Relaxed structures from a DFT study of an O vacancy near the interface of SiO2 on Si(001)

They can include metastable forms and reference structures, such as a clean host or a free molecule. Learned potentials proposed many of the starting structures, and made any amorphous part.

A periodic cell (H6O85Si166, charge -2), relaxed in r2SCAN:
257
Lattice="12.1738 0 0 0 12.1738 0 -0.3008 0.1299 29.8115" pbc="T T T"
O 0.984 8.336 0.005
O 5.994 6.057 0.122
Si 9.382 11.26 0.12
O 3.765 1.411 0.188
Si 2.471 8.99 0.39
Si 12.03 3.975 0.513
O 10.436 10.095 0.486
Si 2.205 0.98 0.565
Si 4.492 5.546 0.636
Si 7.131 10.572 0.637
Si 5.246 1.929 0.689
Si 7.481 6.595 0.708
Si 11.769 7.653 0.668
Si 9.688 3.325 0.891
O 9.895 0.316 1.019
Si 2.311 11.014 1.683
Si 3.525 7.353 1.804
Si 6.107 0.091 1.914
Si 7.22 8.589 1.938
Si 10.925 9.426 1.926
Si 1.083 2.528 1.953
Si 12.136 5.804 1.961
Si 4.815 3.737 2.084
Si 8.457 4.947 2.051
Si 9.688 1.427 2.213
Si 4.171 11.567 3.142
Si 1.766 6.642 3.243
Si 5.332 8.009 3.232
Si 0.521 10.424 3.172
Si 2.908 3.145 3.324
Si 9.054 9.098 3.336
Si 7.819 0.704 3.413
Si 11.606 1.793 3.448
Si 6.66 4.284 3.403
Si 10.286 5.579 3.382
Si 1.134 8.548 4.535
Si 3.552 1.228 4.561
Si 6.003 6.178 4.637
Si 4.757 9.807 4.621
Si 10.89 3.689 4.681
Si 2.38 4.934 4.723
Si 8.445 10.974 4.659
Si 12.124 12.117 4.726
Si 7.215 2.483 4.785
Si 9.658 7.347 4.766
Si 1.785 0.611 6.014
Si 5.342 1.834 6.018
Si 0.532 4.314 6.04
Si 4.214 5.536 6.04
Si 11.53 7.977 6.017
Si 2.936 9.159 5.968
Si 6.602 10.371 6.005
Si 10.265 11.558 6.046
Si 9.08 3.081 6.069
Si 7.806 6.744 6.06
Si 9.678 1.235 7.391
Si 1.155 2.462 7.361
Si 4.79 3.679 7.376
Si 8.438 4.907 7.407
Si -0.064 6.14 7.387
Si 3.578 7.361 7.377
Si 7.208 8.564 7.408
Si 10.884 9.758 7.418
Si 2.367 10.969 7.376
Si 5.997 12.196 7.376
Si 7.835 0.639 8.73
Si 11.506 1.861 8.737
Si 2.97 3.08 8.735
Si 10.281 5.524 8.745
Si 1.763 6.73 8.744
Si 4.182 11.574 8.744
Si 6.612 4.274 8.754
Si 5.396 7.944 8.77
Si 9.05 9.143 8.771
Si 0.539 10.398 8.754
Si -0.061 0.058 10.114
Si 3.574 1.247 10.089
Si 7.245 2.46 10.111
Si 10.91 3.695 10.101
Si 2.386 4.902 10.107
Si 5.998 6.095 10.131
Si 9.647 7.304 10.134
Si 1.133 8.552 10.09
Si 4.795 9.77 10.12
Si 8.448 10.998 10.099
Si 5.404 1.845 11.442
Si 2.958 9.14 11.444
Si 1.76 0.663 11.481
Si 9.077 3.101 11.461
Si 0.582 4.276 11.466
Si 4.183 5.494 11.518
Si 7.827 6.676 11.507
Si 11.491 7.925 11.455
Si 6.623 10.397 11.461
Si 10.274 11.626 11.453
Si 9.697 1.298 12.819
Si 4.82 3.635 12.846
Si -0.014 6.1 12.806
Si 7.203 8.548 12.784
Si 10.85 9.767 12.768
Si 2.345 10.964 12.771
Si 6.011 12.226 12.827
Si 1.203 2.486 12.893
Si 8.463 4.861 12.915
Si 3.546 7.348 12.852
Si 9.008 9.192 14.118
Si 0.516 10.324 14.097
Si 4.155 11.556 14.133
Si 7.848 0.744 14.16
Si 11.514 1.9 14.214
Si 10.38 5.502 14.183
Si 5.389 7.979 14.164
Si 3.067 3.012 14.293
Si 6.596 4.214 14.273
Si 1.754 6.695 14.254
Si 9.75 7.394 15.428
Si 8.387 11.061 15.434
Si -0.083 12.153 15.425
Si 5.996 6.155 15.475
Si 4.795 9.786 15.55
Si 3.607 1.102 15.637
Si 10.949 3.709 15.641
Si 2.529 4.896 15.609
Si 1.075 8.545 15.567
Si 7.174 2.385 15.75
Si 7.966 6.574 16.623
Si 10.295 11.435 16.722
Si 1.788 0.106 16.818
Si 2.858 9.361 16.823
Si 6.462 10.928 16.778
Si 8.915 3.546 16.891
Si 0.71 4.321 16.934
Si 11.272 8.46 16.89
Si 5.563 1.045 16.999
Si 4.338 5.582 17.02
O 8.307 5.054 17.133
O 10.748 9.954 17.262
O 2.335 10.823 17.332
O 0.421 5.774 17.613
H 4.826 4.36 17.73
H 10.045 0.143 17.893
O 7.862 7.622 17.866
O 1.265 0.762 18.217
O 1.076 3.349 18.197
O 3.12 8.442 18.17
O 6.916 10.159 18.174
O 9.263 3.1 18.434
O 11.372 7.844 18.402
Si 4.19 7.313 18.66
Si 11.723 6.341 18.848
Si 7.082 8.672 18.801
O 10.372 5.478 18.975
O 5.591 8.072 18.994
Si 1.608 2.09 19.058
Si 4.632 1.317 19.199
O 3.221 2.166 19.231
Si 9.691 4.154 19.6
O 4.358 11.971 19.744
O 3.738 6.719 20.124
O 7.974 8.794 20.14
O 5.637 2.103 20.197
O 0.415 6.308 20.189
O 8.416 4.63 20.439
O 0.815 2.004 20.466
O 10.802 3.45 20.503
H 2.175 10.956 20.54
O 6.067 5.668 20.791
Si 3.489 11.378 21.018
O 10.612 0.909 21.128
O 7.991 1.397 21.071
H 2.408 7.925 21.113
O 8.877 11.116 21.103
Si 11.563 2.223 21.2
Si 4.727 6.36 21.384
Si 6.553 1.978 21.529
Si 7.274 4.888 21.531
Si 8.206 9.693 21.47
Si 9.151 0.431 21.653
Si 0.527 6.915 21.682
O 4.232 10.113 21.7
O 1.716 7.998 21.779
O 3.349 0.427 22.065
O 6.765 3.472 22.121
O 11.307 7.633 22.058
O 5.136 7.717 22.141
O 6.752 9.899 22.108
O 3.987 5.294 22.336
O 9.171 8.988 22.538
Si 5.327 9.275 22.537
O 5.842 1.048 22.649
O 11.782 2.649 22.742
O 0.741 5.644 22.656
O 7.766 5.812 22.767
O 3.943 2.724 23.091
Si 4.286 1.145 23.185
O 9.94 4.527 23.229
Si 10.38 8.201 23.243
O 9.045 0.537 23.263
Si 3.871 4.244 23.57
Si 10.991 3.484 23.883
Si 8.929 5.616 23.88
O 9.73 6.994 24.113
O 5.316 9.382 24.14
Si 1.063 5.276 24.192
O 11.27 9.103 24.247
O 2.437 4.461 24.264
O 11.232 0.167 24.56
O 4.044 0.46 24.614
Si 9.823 0.906 24.632
O 1.561 11.801 24.559
O 5.024 4.549 24.671
O 10.107 2.492 24.79
O -0.108 4.304 24.766
Si 3.085 11.22 24.881
O 1.136 6.631 25.042
O 4.796 7.085 25.192
O 8.341 5.096 25.279
Si 5.481 8.521 25.493
Si 0.322 12.04 25.528
O 7.09 8.412 25.775
O 8.948 0.474 25.894
Si 4.906 5.629 25.878
Si 11.197 9.333 25.864
O 9.604 9.422 26.144
O -0.167 10.67 26.304
O 0.654 1.159 26.45
Si 1.096 7.29 26.521
O 2.269 8.381 26.606
O 2.974 11.002 26.595
O 3.621 5.241 26.749
O 11.842 8.06 26.65
Si 8.103 9.258 26.715
Si 7.721 5.076 26.77
O 6.235 5.705 26.784
O 4.771 9.123 26.821
O 7.455 10.737 26.867
O 7.475 3.55 27.224
Si 3.234 9.532 27.216
Si 8.249 12.102 27.221
O 1.844 3.433 27.596
O 1.31 6.087 27.601
Si 0.746 2.192 27.707
O 8.705 5.921 27.746
O 7.26 1.034 27.837
H 11.585 2.774 27.819
Si 2.451 4.931 27.824
O 8.233 8.525 28.145
O 9.34 11.743 28.362
Si 7.293 2.529 28.46
Si 8.763 7.148 28.841
O 3.011 9.471 28.833
O 1.116 1.208 28.952
H 6.047 10.474 29.206
O 5.879 2.638 29.263
O 3.187 5.135 29.261
O 8.567 2.817 29.395
O 10.296 7.393 29.36

A periodic cell (H6O85Si166, charge +2), relaxed in r2SCAN:
257
Lattice="12.1738 0 0 0 12.1738 0 -0.3008 0.1299 29.8115" pbc="T T T"
O 0.983 8.279 0.006
O 3.821 1.301 0.132
O 5.987 6.056 0.055
Si 9.393 11.228 0.16
Si 2.277 0.827 0.45
Si 2.458 8.928 0.464
O 10.431 10.038 0.496
Si 4.506 5.504 0.589
Si 7.461 6.63 0.636
Si 11.727 7.66 0.621
Si 7.137 10.559 0.63
Si 5.295 1.821 0.656
Si 9.483 3.255 0.873
Si 11.853 3.808 1.027
O 9.943 0.251 1.091
Si 2.32 10.957 1.704
Si 3.541 7.291 1.804
Si 6.109 0.039 1.939
Si 1.244 2.369 1.921
Si 7.204 8.58 1.923
Si 4.861 3.682 2.005
Si 8.406 4.979 2.009
Si 12.113 5.856 2.032
Si 10.919 9.404 1.953
Si 9.645 1.391 2.225
Si 5.329 7.994 3.232
Si 0.515 10.418 3.174
Si 4.173 11.539 3.163
Si 2.98 3.136 3.311
Si 1.79 6.649 3.268
Si 9.033 9.092 3.333
Si 7.786 0.69 3.443
Si 11.577 1.866 3.421
Si 6.644 4.27 3.384
Si 10.221 5.555 3.398
Si 3.567 1.208 4.572
Si 5.996 6.166 4.627
Si 1.138 8.556 4.556
Si 4.755 9.784 4.633
Si 10.879 3.713 4.722
Si 2.377 4.908 4.716
Si 8.446 10.967 4.666
Si -0.035 12.143 4.695
Si 7.21 2.492 4.789
Si 9.646 7.358 4.769
Si 1.784 0.628 6.014
Si 5.343 1.844 6.03
Si 4.21 5.529 6.037
Si 11.529 7.974 6.018
Si 2.939 9.156 5.986
Si 6.599 10.371 6.008
Si 10.267 11.588 6.03
Si 9.065 3.077 6.089
Si 0.537 4.318 6.056
Si 7.796 6.728 6.057
Si 9.672 1.237 7.406
Si 1.146 2.465 7.377
Si 4.777 3.683 7.389
Si 8.432 4.909 7.42
Si -0.065 6.146 7.398
Si 3.573 7.352 7.384
Si 7.21 8.561 7.403
Si 10.895 9.775 7.401
Si 2.358 10.973 7.379
Si 5.992 12.197 7.38
Si 7.824 0.645 8.739
Si 4.173 11.591 8.747
Si 11.496 1.868 8.75
Si 2.958 3.091 8.75
Si 6.601 4.282 8.764
Si 10.275 5.531 8.75
Si 1.759 6.734 8.755
Si 5.395 7.947 8.767
Si 9.05 9.159 8.757
Si 0.535 10.404 8.758
Si -0.071 0.062 10.12
Si 3.565 1.259 10.101
Si 7.236 2.468 10.118
Si 10.897 3.706 10.113
Si 2.371 4.911 10.123
Si 5.992 6.105 10.136
Si 9.644 7.322 10.129
Si 1.127 8.557 10.096
Si 4.787 9.777 10.112
Si 8.439 11.002 10.099
Si 2.953 9.148 11.442
Si 1.748 0.672 11.487
Si 5.397 1.86 11.454
Si 9.062 3.12 11.473
Si 0.562 4.293 11.482
Si 4.173 5.511 11.523
Si 7.821 6.696 11.509
Si 11.48 7.937 11.46
Si 6.613 10.405 11.46
Si 10.26 11.634 11.456
Si 6.004 0.059 12.829
Si 9.684 1.308 12.818
Si -0.042 6.117 12.825
Si 7.187 8.56 12.794
Si 10.832 9.776 12.771
Si 2.335 10.968 12.768
Si 1.185 2.498 12.895
Si 4.818 3.66 12.854
Si 8.449 4.886 12.928
Si 3.538 7.362 12.859
Si 8.99 9.211 14.125
Si 0.5 10.337 14.091
Si 4.148 11.55 14.126
Si 7.838 0.762 14.161
Si 11.494 1.915 14.214
Si 10.349 5.533 14.215
Si 5.377 7.988 14.182
Si 3.056 3.03 14.277
Si 6.582 4.259 14.296
Si 1.737 6.717 14.251
Si 8.383 11.081 15.439
Si -0.097 12.167 15.419
Si 5.986 6.192 15.535
Si 9.702 7.428 15.469
Si 3.598 1.112 15.599
Si 2.513 4.911 15.592
Si 1.044 8.561 15.564
Si 4.775 9.789 15.566
Si 7.165 2.417 15.743
Si 10.923 3.718 15.65
Si 7.943 6.627 16.731
Si 10.289 11.459 16.733
Si 1.791 0.124 16.788
Si 2.818 9.37 16.828
Si 6.458 10.93 16.778
Si 5.553 1.051 16.947
Si 8.89 3.576 16.91
Si 0.697 4.339 16.912
Si 11.247 8.486 16.902
Si 4.293 5.592 17.038
O 8.303 5.09 17.174
O 10.743 9.984 17.286
O 2.326 10.846 17.328
O 0.382 5.805 17.555
H 4.778 4.376 17.758
H 10.039 0.182 17.893
O 7.845 7.627 18.032
O 1.31 0.815 18.182
O 1.11 3.41 18.198
O 3.021 8.443 18.185
O 6.913 10.185 18.191
O 11.33 7.851 18.409
O 9.219 3.108 18.451
Si 4.111 7.331 18.667
Si 11.721 6.349 18.821
Si 6.993 8.715 18.867
Si 1.643 2.136 19.028
O 10.405 5.451 19.021
O 5.487 8.142 18.962
Si 4.661 1.346 19.133
O 3.259 2.206 19.251
Si 9.672 4.145 19.619
O 4.352 12.018 19.755
O 5.768 2.067 20.083
O 0.479 6.336 20.127
O 3.717 6.785 20.179
O 7.653 8.888 20.34
O 0.826 2.002 20.421
O 8.398 4.676 20.445
O 10.736 3.381 20.533
H 2.101 11.068 20.528
O 6.122 5.92 20.897
Si 3.416 11.502 20.98
O 10.661 0.813 21.123
H 2.322 8.078 21.055
O 8.132 1.533 21.218
Si 11.575 2.171 21.16
O 8.63 11.153 21.312
Si 4.687 6.432 21.438
Si 6.623 2.042 21.45
Si 7.268 4.967 21.535
Si 0.53 6.951 21.61
Si 9.202 0.431 21.735
O 1.644 8.119 21.738
Si 8.029 9.699 21.682
O 4.128 10.264 21.797
O 6.645 3.553 22.033
O 11.251 7.563 21.975
O 3.31 0.525 22.075
O 4.047 5.222 22.294
O 4.876 7.794 22.346
O 5.899 1.052 22.527
O 0.853 5.701 22.59
O 9.117 8.948 22.596
Si 5.103 9.349 22.649
O 6.637 9.801 22.57
O 11.867 2.608 22.695
O 7.815 5.765 22.832
Si 4.392 1.123 23.112
Si 10.371 8.132 23.191
O 4.024 2.658 23.336
O 9.982 4.407 23.254
O 9.303 0.49 23.353
Si 3.966 4.24 23.579
Si 11.129 3.446 23.862
Si 9.009 5.529 23.891
Si 1.168 5.319 24.114
O 9.8 6.919 24.11
O 11.333 9.016 24.162
O 2.539 4.504 24.266
O 11.699 0.131 24.387
O 4.623 9.665 24.383
O 4.351 0.167 24.457
O 1.984 11.168 24.489
Si 10.238 0.806 24.624
O 5.152 4.622 24.622
O 0.007 4.348 24.692
O 10.437 2.391 24.867
O 1.271 6.676 24.971
Si 3.526 11.063 24.963
O 4.791 7.163 25.073
O 8.461 5.006 25.309
Si 0.701 11.777 25.358
O 7.022 8.687 25.496
Si 5.419 8.548 25.568
Si 5.011 5.711 25.799
Si 11.279 9.231 25.772
O 9.523 0.253 25.946
O 9.685 9.366 26.059
O 0.015 10.533 26.172
O 1.266 0.858 26.254
Si 1.159 7.213 26.484
Si 8.15 9.301 26.547
O 3.429 10.77 26.545
O 6.371 5.95 26.629
O 11.902 7.974 26.608
Si 7.757 5.117 26.745
O 3.781 5.286 26.731
O 2.331 8.326 26.666
O 7.616 10.809 26.761
O 4.885 8.842 27.057
Si 8.508 12.109 27.14
O 7.273 3.671 27.244
H 11.874 2.497 27.377
Si 3.358 9.343 27.364
O 7.494 1.126 27.501
Si 1.069 1.979 27.459
O 2.066 3.313 27.485
O 1.376 5.95 27.498
Si 2.584 4.854 27.729
O 8.768 5.863 27.767
O 8.161 8.44 27.91
Si 7.311 2.495 28.33
O 9.396 11.753 28.433
O 1.237 1.09 28.815
Si 8.741 7.168 28.759
O 3.02 9.47 28.918
O 5.94 2.39 29.19
O 3.207 5.07 29.213
H 6.085 10.503 29.17
O 8.594 2.8 29.269
O 10.267 7.445 29.302

A periodic cell (H6O85Si166, charge +1, net moment 1 μB), relaxed in r2SCAN:
257
Lattice="12.1738 0 0 0 12.1738 0 -0.3008 0.1299 29.8115" pbc="T T T"
O 5.994 6.067 0.059
O 3.806 1.327 0.156
Si 9.372 11.244 0.162
Si 2.251 0.882 0.49
Si 2.453 8.959 0.477
O 10.419 10.072 0.513
Si 4.513 5.517 0.597
Si 11.736 7.689 0.631
Si 7.123 10.566 0.642
Si 5.286 1.837 0.67
Si 11.931 3.887 0.734
Si 7.47 6.632 0.651
Si 9.58 3.287 0.858
O 9.905 0.296 1.052
Si 2.308 10.986 1.719
Si 3.533 7.302 1.806
Si 1.149 2.414 1.919
Si 12.118 5.853 1.949
Si 7.207 8.584 1.933
Si 6.103 0.051 1.952
Si 4.852 3.696 2.017
Si 8.431 4.969 1.998
Si 10.918 9.418 1.957
Si 9.666 1.417 2.223
Si 1.77 6.631 3.244
Si 5.327 7.994 3.233
Si 0.509 10.419 3.193
Si 4.167 11.546 3.171
Si 2.946 3.128 3.286
Si 9.039 9.086 3.342
Si 7.806 0.695 3.436
Si 11.596 1.801 3.435
Si 6.658 4.272 3.374
Si 10.26 5.553 3.361
Si 1.133 8.54 4.543
Si 3.552 1.22 4.565
Si 6 6.161 4.623
Si 4.751 9.784 4.633
Si 10.889 3.689 4.683
Si 2.374 4.903 4.7
Si 8.446 10.965 4.669
Si 12.121 12.125 4.727
Si 7.209 2.489 4.784
Si 9.655 7.332 4.755
Si 1.781 0.616 6.019
Si 5.337 1.841 6.02
Si 0.531 4.307 6.039
Si 4.206 5.523 6.025
Si 7.802 6.724 6.05
Si 11.525 7.965 6.014
Si 2.931 9.147 5.979
Si 6.596 10.367 6.007
Si 9.075 3.076 6.069
Si 10.261 11.562 6.05
Si 9.669 1.234 7.397
Si 1.143 2.459 7.37
Si 4.776 3.68 7.382
Si 8.432 4.9 7.41
Si -0.066 6.133 7.387
Si 3.572 7.345 7.376
Si 7.209 8.554 7.399
Si 10.885 9.755 7.412
Si 2.36 10.967 7.378
Si 5.988 12.196 7.375
Si 7.822 0.642 8.733
Si 11.493 1.862 8.745
Si 2.955 3.085 8.743
Si 10.273 5.524 8.744
Si 1.756 6.725 8.746
Si 4.174 11.579 8.746
Si 6.602 4.275 8.756
Si 5.393 7.94 8.761
Si 9.046 9.144 8.764
Si 0.533 10.394 8.756
Si -0.074 0.055 10.115
Si 3.563 1.253 10.094
Si 7.232 2.463 10.114
Si 10.894 3.698 10.108
Si 2.369 4.904 10.118
Si 5.991 6.098 10.131
Si 9.639 7.308 10.132
Si 1.126 8.548 10.091
Si 4.788 9.769 10.111
Si 8.437 10.997 10.093
Si 2.952 9.14 11.438
Si 1.745 0.667 11.482
Si 5.394 1.854 11.45
Si 9.059 3.113 11.47
Si 0.559 4.287 11.478
Si 4.171 5.504 11.518
Si 7.817 6.685 11.509
Si 11.479 7.929 11.457
Si 6.613 10.398 11.458
Si 10.258 11.627 11.452
Si 9.681 1.302 12.815
Si -0.045 6.11 12.823
Si 7.186 8.553 12.793
Si 10.831 9.769 12.767
Si 2.332 10.962 12.764
Si 6.001 12.226 12.825
Si 1.182 2.492 12.891
Si 4.814 3.654 12.851
Si 8.445 4.877 12.928
Si 3.536 7.355 12.856
Si 8.989 9.203 14.123
Si 0.498 10.332 14.088
Si 4.145 11.545 14.123
Si 7.834 0.757 14.158
Si 11.491 1.91 14.212
Si 10.345 5.527 14.213
Si 1.735 6.712 14.248
Si 5.375 7.982 14.179
Si 3.053 3.025 14.275
Si 6.578 4.252 14.295
Si 8.379 11.075 15.435
Si -0.099 12.163 15.417
Si 5.984 6.188 15.534
Si 9.7 7.421 15.47
Si 3.593 1.106 15.597
Si 2.51 4.906 15.591
Si 1.042 8.556 15.562
Si 4.772 9.783 15.564
Si 7.162 2.411 15.741
Si 10.919 3.712 15.65
Si 7.94 6.623 16.731
Si 10.285 11.453 16.728
Si 1.788 0.12 16.787
Si 2.815 9.366 16.826
Si 6.455 10.924 16.774
Si 5.549 1.045 16.945
Si 8.885 3.572 16.91
Si 0.693 4.335 16.91
Si 11.245 8.482 16.899
Si 4.29 5.59 17.037
O 8.298 5.086 17.178
O 10.738 9.979 17.285
O 2.322 10.841 17.33
O 0.38 5.797 17.562
H 4.775 4.377 17.764
H 10.035 0.176 17.889
O 7.84 7.622 18.035
O 1.31 0.807 18.185
O 1.107 3.404 18.196
O 3.019 8.442 18.187
O 6.911 10.182 18.19
O 11.33 7.849 18.408
O 9.21 3.107 18.455
Si 4.109 7.33 18.666
Si 11.715 6.347 18.822
Si 6.991 8.713 18.868
Si 1.64 2.131 19.027
O 10.394 5.453 19.02
O 5.485 8.14 18.969
Si 4.659 1.342 19.131
O 3.257 2.203 19.253
Si 9.665 4.147 19.619
O 4.348 12.016 19.758
O 5.766 2.063 20.082
O 0.464 6.331 20.133
O 3.713 6.786 20.181
O 7.653 8.892 20.34
O 0.823 2.002 20.421
O 10.734 3.385 20.53
O 8.395 4.678 20.452
H 2.095 11.071 20.532
O 6.12 5.925 20.902
H 2.315 8.076 21.041
Si 3.411 11.504 20.984
O 10.658 0.819 21.126
O 8.129 1.535 21.224
Si 11.573 2.177 21.161
O 8.628 11.156 21.318
Si 4.684 6.437 21.441
Si 6.618 2.043 21.451
Si 7.264 4.97 21.541
Si 0.521 6.961 21.611
Si 9.201 0.435 21.742
O 1.632 8.133 21.718
Si 8.024 9.702 21.684
O 4.12 10.268 21.802
O 6.637 3.554 22.031
O 11.243 7.572 21.981
O 3.305 0.531 22.075
O 4.044 5.225 22.294
O 4.87 7.8 22.347
O 5.894 1.055 22.528
O 0.856 5.718 22.595
O 9.108 8.95 22.599
O 6.629 9.807 22.567
O 11.866 2.622 22.693
Si 5.095 9.354 22.658
O 7.808 5.764 22.841
Si 4.386 1.128 23.115
Si 10.364 8.138 23.2
O 4.021 2.664 23.335
O 9.977 4.416 23.255
O 9.306 0.494 23.357
Si 3.962 4.247 23.582
Si 11.127 3.457 23.863
Si 9.001 5.531 23.904
Si 1.167 5.335 24.121
O 9.791 6.923 24.114
O 11.322 9.024 24.167
O 2.533 4.509 24.262
O 11.701 0.143 24.395
O 4.619 9.669 24.384
O 4.346 0.172 24.456
O 1.98 11.174 24.498
Si 10.239 0.815 24.633
O 5.149 4.629 24.62
O 0.002 4.364 24.691
O 10.435 2.401 24.864
O 1.276 6.69 24.977
Si 3.522 11.07 24.972
O 4.787 7.168 25.073
O 8.457 5.003 25.318
Si 0.7 11.788 25.373
O 7.018 8.693 25.497
Si 5.417 8.55 25.575
Si 5.008 5.716 25.803
Si 11.27 9.239 25.781
O 9.52 0.266 25.95
O 9.676 9.373 26.062
O 0.007 10.542 26.176
O 1.271 0.862 26.266
Si 1.162 7.227 26.493
O 6.37 5.961 26.624
O 11.9 7.981 26.606
Si 8.139 9.319 26.554
O 3.436 10.781 26.551
O 3.775 5.289 26.726
O 2.328 8.347 26.671
O 7.601 10.831 26.733
Si 7.76 5.133 26.763
O 4.882 8.847 27.061
Si 8.495 12.123 27.141
O 7.277 3.696 27.279
H 11.875 2.501 27.364
Si 3.358 9.357 27.378
O 7.497 1.151 27.501
Si 1.068 1.99 27.476
O 2.069 3.323 27.479
O 1.382 5.963 27.499
Si 2.583 4.861 27.738
O 8.771 5.908 27.758
O 8.143 8.47 27.92
Si 7.319 2.509 28.361
O 9.376 11.732 28.423
O 1.239 1.106 28.828
Si 8.744 7.201 28.772
O 3.028 9.491 28.928
O 5.935 2.39 29.198
O 3.221 5.082 29.21
H 6.068 10.502 29.184
O 8.599 2.798 29.294
O 10.267 7.498 29.298
O 0.681 8.463 29.806
